Relaxed crystal structures

Ti6Re5Ir (Immm), relaxed in r2SCAN:
{"group": "Immm", "cell": {"a": 4.39, "b": 6.193, "c": 13.159}, "sites": [["Ti", "4g", 0, 0.2483, 0], ["Ti", "8l", 0, 0.2509, 0.3328], ["Re", "2b", 0, 0.5, 0.5], ["Re", "4i", 0, 0, 0.1662], ["Re", "4j", 0.5, 0, 0.333], ["Ir", "2c", 0.5, 0.5, 0]]}

Ti2ReRu (Fm-3m), relaxed in r2SCAN:
{"group": "Fm-3m", "cell": {"a": 6.171}, "sites": [["Ti", "8c", 0.25, 0.25, 0.25], ["Re", "4a", 0, 0, 0], ["Ru", "4b", 0.5, 0.5, 0.5]]}

Ti2ReRu (P4/mmm), relaxed in r2SCAN:
{"group": "P4/mmm", "cell": {"a": 3.081, "c": 6.195}, "sites": [["Ti", "2g", 0, 0, 0.2509], ["Re", "1c", 0.5, 0.5, 0], ["Ru", "1d", 0.5, 0.5, 0.5]]}

Ti3Re2OsSi3 (Amm2), relaxed in r2SCAN:
{"group": "Amm2", "cell": {"a": 3.23, "b": 11.719, "c": 6.743}, "sites": [["Ti", "2a", 0, 0, 0.4023], ["Ti", "4d", 0, 0.2061, 0.8135], ["Os", "2b", 0.5, 0, 0.7476], ["Re", "4e", 0.5, 0.3705, 0.639], ["Si", "2a", 0, 0, 0.0042], ["Si", "4e", 0.5, 0.3353, 0.0134]]}
